Relaxed crystal structures

RbK2CrO4 (I-42m), relaxed in r2SCAN+U:
{"group": "I-42m", "cell": {"a": 6.402, "c": 7.345}, "sites": [["Rb", "2a", 0, 0, 0], ["K", "4d", 0, 0.5, 0.25], ["Cr", "2b", 0, 0, 0.5], ["O", "8i", 0.1585, 0.1585, 0.3745]]}

K2MnCrO4 (I-4), relaxed in r2SCAN+U:
{"group": "I-4", "cell": {"a": 5.78, "c": 7.592}, "sites": [["Cr", "2a", 0, 0, 0], ["Mn", "2c", 0, 0.5, 0.25], ["K", "2b", 0, 0, 0.5], ["K", "2d", 0, 0.5, 0.75], ["O", "8g", 0.1345, 0.2219, 0.1251]]}

Li2MnCrO4 (P-1), relaxed in r2SCAN+U:
{"group": "P-1", "cell": {"a": 2.953, "b": 5.051, "c": 5.057, "alpha": 108.13, "beta": 91.5, "gamma": 92.97}, "sites": [["Li", "1a", 0, 0, 0], ["Li", "1e", 0.5, 0.5, 0], ["Mn", "1f", 0.5, 0, 0.5], ["Cr", "1g", 0, 0.5, 0.5], ["O", "2i", 0.0405, 0.7497, 0.264], ["O", "2i", 0.4734, 0.2599, 0.2802]]}

LiNi2CrO4 (Imma), relaxed in r2SCAN+U:
{"group": "Imma", "cell": {"a": 5.892, "b": 5.894, "c": 8.145}, "sites": [["Cr", "4a", 0, 0, 0], ["Ni", "4b", 0, 0, 0.5], ["Li", "4c", 0.25, 0.25, 0.25], ["Ni", "4d", 0.25, 0.25, 0.75], ["O", "8h", 0, 0.9938, 0.2464], ["O", "8i", 0.2375, 0.25, 1.0027]]}

LiMn2CrO4 (Imma), relaxed in r2SCAN+U:
{"group": "Imma", "cell": {"a": 6.171, "b": 6.047, "c": 8.329}, "sites": [["Cr", "4a", 0, 0, 0], ["Mn", "4b", 0, 0, 0.5], ["Li", "4c", 0.25, 0.25, 0.25], ["Mn", "4d", 0.25, 0.25, 0.75], ["O", "8h", 0, -0.001, 0.2443], ["O", "8i", 0.2252, 0.25, 0.0079]]}

LiNi2CrO4 (P-1), relaxed in r2SCAN+U:
{"group": "P-1", "cell": {"a": 5.874, "b": 5.853, "c": 5.893, "alpha": 59.9, "beta": 59.8, "gamma": 60.3}, "sites": [["Cr", "1a", 0, 0, 0], ["Cr", "1d", 0.5, 0, 0], ["Ni", "1h", 0.5, 0.5, 0.5], ["Ni", "1c", 0, 0.5, 0], ["Ni", "1b", 0, 0, 0.5], ["Ni", "1e", 0.5, 0.5, 0], ["Li", "1g", 0, 0.5, 0.5], ["Li", "1f", 0.5, 0, 0.5], ["O", "2i", 0.756, 0.2453, 0.244], ["O", "2i", 0.2506, 0.763, 0.237], ["O", "2i", 0.254, 0.2357, 0.7651], ["O", "2i", 0.257, 0.243, 0.2359]]}

LiCo2CrO4 (P-1), relaxed in r2SCAN+U:
{"group": "P-1", "cell": {"a": 5.9, "b": 5.926, "c": 5.951, "alpha": 59.81, "beta": 59.93, "gamma": 60.82}, "sites": [["Cr", "1a", 0, 0, 0], ["Cr", "1d", 0.5, 0, 0], ["Co", "1h", 0.5, 0.5, 0.5], ["Co", "1c", 0, 0.5, 0], ["Co", "1b", 0, 0, 0.5], ["Co", "1e", 0.5, 0.5, 0], ["Li", "1g", 0, 0.5, 0.5], ["Li", "1f", 0.5, 0, 0.5], ["O", "2i", 0.757, 0.2418, 0.2429], ["O", "2i", 0.2476, 0.7672, 0.2347], ["O", "2i", 0.2569, 0.2313, 0.7652], ["O", "2i", 0.2612, 0.2408, 0.2322]]}

LiCo2CrO4 (C2/c), relaxed in r2SCAN+U:
{"group": "C2/c", "cell": {"a": 10.32, "b": 5.907, "c": 5.113, "beta": 110.11}, "sites": [["Cr", "4e", 0, 0.1311, 0.25], ["Li", "4e", 0, 0.6152, 0.25], ["Co", "8f", 0.2461, 0.376, 0.2418], ["O", "8f", 0.1159, 0.1142, 0.0028], ["O", "8f", 0.1247, 0.3641, 0.492]]}

LiCo2CrO4 (P2/c), relaxed in r2SCAN+U:
{"group": "P2/c", "cell": {"a": 5.168, "b": 5.918, "c": 5.135, "beta": 110.25}, "sites": [["Cr", "2e", 0, 0.1291, 0.25], ["Li", "2e", 0, 0.6144, 0.25], ["Co", "2f", 0.5, 0.3813, 0.25], ["Co", "2f", 0.5, 0.8676, 0.25], ["O", "4g", 0.2331, 0.1139, 0.0071], ["O", "4g", 0.2489, 0.3644, 0.4861]]}

LiCo2CrO4 (C2/m), relaxed in r2SCAN+U:
{"group": "C2/m", "cell": {"a": 9.76, "b": 2.983, "c": 5.124, "beta": 100.98}, "sites": [["Cr", "2a", 0, 0, 0], ["Li", "2d", 0, 0.5, 0.5], ["Co", "4i", 0.2452, 0, 0.7385], ["O", "4i", 0.1252, 0, 0.3591], ["O", "4i", 0.3832, 0, 0.1144]]}

LiCo2CrO4 (P2/m), relaxed in r2SCAN+U:
{"group": "P2/m", "cell": {"a": 5.057, "b": 2.965, "c": 5.096, "beta": 108.05}, "sites": [["Cr", "1a", 0, 0, 0], ["Li", "1e", 0.5, 0.5, 0], ["Co", "1f", 0, 0.5, 0.5], ["Co", "1g", 0.5, 0, 0.5], ["O", "2m", 0.2396, 0, 0.747], ["O", "2n", 0.762, 0.5, 0.7751]]}

LiCo2CrO4 (P-1), relaxed in r2SCAN+U:
{"group": "P-1", "cell": {"a": 5.113, "b": 5.924, "c": 5.141, "alpha": 90.24, "beta": 81.2, "gamma": 73.04}, "sites": [["Cr", "2i", -0.0019, 0.1303, 0.2508], ["Li", "2i", -0.0002, 0.6156, 0.2562], ["Co", "2i", 0.4885, 0.259, -0.0054], ["Co", "1h", 0.5, 0.5, 0.5], ["Co", "1f", 0.5, 0, 0.5], ["O", "2i", 0.2332, 0.0544, 0.8911], ["O", "2i", 0.2317, 0.8284, 0.386], ["O", "2i", 0.2488, 0.3001, 0.3665], ["O", "2i", 0.2523, 0.5709, 0.86]]}

LiCo2CrO4 (P1), relaxed in r2SCAN+U:
{"group": "P1", "cell": {"a": 5.131, "b": 5.937, "c": 5.108, "alpha": 90.34, "beta": 80.92, "gamma": 73.34}, "sites": [["Co", "1a", 0, 0, 0], ["Co", "1a", 0.0064, 0.5031, 0.0023], ["Co", "1a", 0.9987, 0.2568, 0.489], ["Co", "1a", 0.5013, 0.6217, 0.7415], ["Cr", "1a", 0.5048, 0.1277, 0.744], ["Cr", "1a", 0.505, 0.872, 0.2483], ["Li", "1a", 0.4988, 0.3811, 0.2511], ["Li", "1a", 0.0064, 0.7458, 0.4872], ["O", "1a", 0.7341, 0.0585, 0.3838], ["O", "1a", 0.2715, 0.9466, 0.6113], ["O", "1a", 0.7327, 0.8265, 0.8855], ["O", "1a", 0.2703, 0.1732, 0.1123], ["O", "1a", 0.7535, 0.3013, 0.8614], ["O", "1a", 0.258, 0.699, 0.1202], ["O", "1a", 0.7461, 0.5729, 0.3627], ["O", "1a", 0.2581, 0.4226, 0.637]]}
